Relaxed structures from a DFT study of the aqueous cleavage of the Si-N bond of Si(NHSiH3)2(OH)-NHSiH3 (a cluster model of silicon nitride) by two HF; 3 further explicit waters, its parts already together

They can include metastable forms and fragments. Learned potentials proposed many of the starting structures.

The reactants' complex (2 F, 21 H, 3 N, 4 O and 4 Si atoms, singlet), relaxed in B3LYP-D4 in a continuum of water:
34
pbc="F F F"
O 0.517 2.048 -0.584
Si 0.353 0.796 0.438
N 0.477 1.39 2.026
Si 0.666 0.486 3.498
N -1.359 0.194 0.193
Si -2.651 0.954 1.219
N 1.329 -0.564 0.169
Si 3.021 -0.761 0.502
F 0.307 -2.608 -1.779
F -0.037 -1 -3.375
O -2.12 0.425 -2.482
O -1.522 -2.609 0.236
O 1.325 1.286 -3.003
H 0.795 1.83 -1.52
H 0.501 2.407 2.12
H 0.067 -0.854 3.29
H -0.029 1.195 4.598
H 2.092 0.308 3.875
H -1.63 0.329 -0.821
H -2.464 2.415 1.147
H -3.937 0.538 0.624
H -2.494 0.431 2.587
H 0.93 -1.303 -0.423
H 3.509 0.491 1.125
H 3.262 -1.892 1.434
H 3.779 -1.028 -0.746
H -0.875 -2.736 -0.494
H 0.144 -1.844 -2.55
H -2.003 1.331 -2.807
H -1.388 -0.091 -2.897
H -1.405 -0.853 0.317
H -1.11 -3.02 1.011
H 1.09 1.874 -3.737
H 0.859 0.437 -3.192

The products' complex (2 F, 21 H, 3 N, 4 O and 4 Si atoms, singlet), relaxed in B3LYP-D4 in a continuum of water:
34
pbc="F F F"
O 1.449 -1.188 -3.211
Si 0.441 -0.726 -1.949
N 0.804 -1.263 -0.316
Si 0.494 -2.855 0.304
N -0.908 0.335 -2.237
Si -0.862 2.022 -2.595
N -0.978 0.512 1.139
Si -2.726 0.571 0.639
F -0.567 -2.127 -2.163
F 1.464 0.687 -1.715
O 2.325 0.184 2.55
O 1.504 2.017 0.665
O -0.106 -0.419 3.641
H 1.173 -2.016 -3.629
H -0.405 -0.15 0.55
H -0.954 -3.074 0.544
H 1.193 -2.954 1.613
H 0.996 -3.957 -0.557
H 1.953 2.873 0.6
H -2.225 2.419 -3.039
H -0.514 2.859 -1.419
H 0.087 2.378 -3.685
H -0.824 0.181 2.124
H -3.026 -0.728 0.012
H -2.896 1.712 -0.274
H -3.488 0.763 1.889
H -0.477 1.413 1.065
H -1.778 -0.134 -2.482
H 2.094 0.875 1.882
H 2.976 0.6 3.133
H 1.556 1.622 -0.233
H 1.594 -0.794 0.129
H 0.823 -0.258 3.337
H -0.193 -1.383 3.691

An intermediate (2 F, 21 H, 3 N, 4 O and 4 Si atoms, singlet), relaxed in B3LYP-D4 in a continuum of water:
34
pbc="F F F"
O 1.571 -0.23 -0.429
Si 0.04 0.356 -0.732
N -0.15 1.921 -1.435
Si -0.321 2.265 -3.123
N -1.316 -0.638 -0.228
Si -2.322 -1.512 -1.355
N 0.03 1.235 1.164
Si -1.335 2.275 1.705
F 0.028 -0.391 -2.271
F 0.743 -1.139 3.096
O 2.915 0.055 1.941
O 1.902 -2.947 -0.403
O -0.06 -2.6 1.41
H 0.71 -2.882 0.843
H -0.071 2.751 -0.853
H 0.859 1.872 -3.937
H -0.481 3.739 -3.243
H -1.515 1.621 -3.724
H -0.562 -1.979 0.815
H -1.615 -2.685 -1.921
H -3.487 -2.003 -0.573
H -2.839 -0.682 -2.471
H 0.167 0.471 1.843
H -2.585 1.53 1.45
H -1.179 2.555 3.148
H -1.274 3.521 0.916
H 3.707 -0.503 1.92
H -1.842 -0.335 0.591
H 2.045 -0.046 0.417
H 2.802 -3.144 -0.101
H 2.269 -0.434 2.494
H 1.877 -1.966 -0.527
H 0.389 -1.827 2.349
H 0.9 1.779 1.224

An intermediate (2 F, 21 H, 3 N, 4 O and 4 Si atoms, singlet), relaxed in B3LYP-D4 in a continuum of water:
34
pbc="F F F"
O -0.128 -0.989 1.317
Si -0.195 -1.162 -0.369
N 0.796 -2.366 -1.122
Si 0.33 -3.99 -1.483
N 1.328 0.149 -0.392
Si 2.651 -0.089 0.808
N -1.183 -0.07 -1.273
Si -2.802 -0.354 -1.802
F -1.498 -2.294 -0.247
F -2.194 2.544 1
O -0.796 1.351 2.532
O 0.239 2.897 -0.267
O 1.267 3.142 2.282
H -0.506 0.506 2.1
H 1.731 -2.121 -1.441
H -0.815 -4.091 -2.425
H 1.503 -4.638 -2.129
H -0.016 -4.785 -0.276
H 1.717 0.155 -1.343
H 3.834 0.65 0.307
H 2.958 -1.53 0.887
H 2.222 0.457 2.104
H -0.812 0.846 -1.517
H -3.216 0.84 -2.586
H -3.776 -0.52 -0.691
H -2.93 -1.544 -2.683
H 0.941 1.107 -0.281
H 1.044 3.999 2.677
H -1.616 1.999 1.678
H 0.007 1.933 2.569
H -0.708 2.88 -0.015
H 0.301 3.479 -1.039
H -0.696 -1.617 1.789
H 1.019 3.225 1.332

An intermediate (2 F, 21 H, 3 N, 4 O and 4 Si atoms, singlet), relaxed in B3LYP-D4 in a continuum of water:
34
pbc="F F F"
O -2.122 -0.785 -1.352
Si -1.131 -0.652 -0.022
N -1.493 -0.037 1.536
Si -1.996 -0.951 2.923
N 0.613 -1.163 -0.337
Si 1.089 -2.898 -0.161
N -0.698 1.139 -0.698
Si -2.086 2.169 -1.211
F -1.501 -2.249 0.499
F 2.326 0.193 1.104
O 3.589 0.885 -1.066
O 1.413 0.398 -2.612
O 0.998 2.411 1.284
H -2.61 -1.619 -1.422
H -1.357 0.955 1.718
H -2.167 0.027 4.028
H -0.993 -1.96 3.348
H -3.289 -1.65 2.716
H 0.9 -0.823 -1.281
H 2.508 -2.945 -0.58
H 0.267 -3.724 -1.064
H 0.961 -3.278 1.256
H -0.068 1.031 -1.513
H -2.375 1.882 -2.628
H -3.239 1.882 -0.336
H -1.661 3.578 -1.046
H 3.828 1.82 -0.99
H 1.269 -0.599 0.304
H 3.157 0.651 -0.197
H 0.543 2.443 2.138
H 2.274 0.617 -2.169
H 1.635 0.031 -3.48
H -0.122 1.648 0.007
H 1.54 1.572 1.306
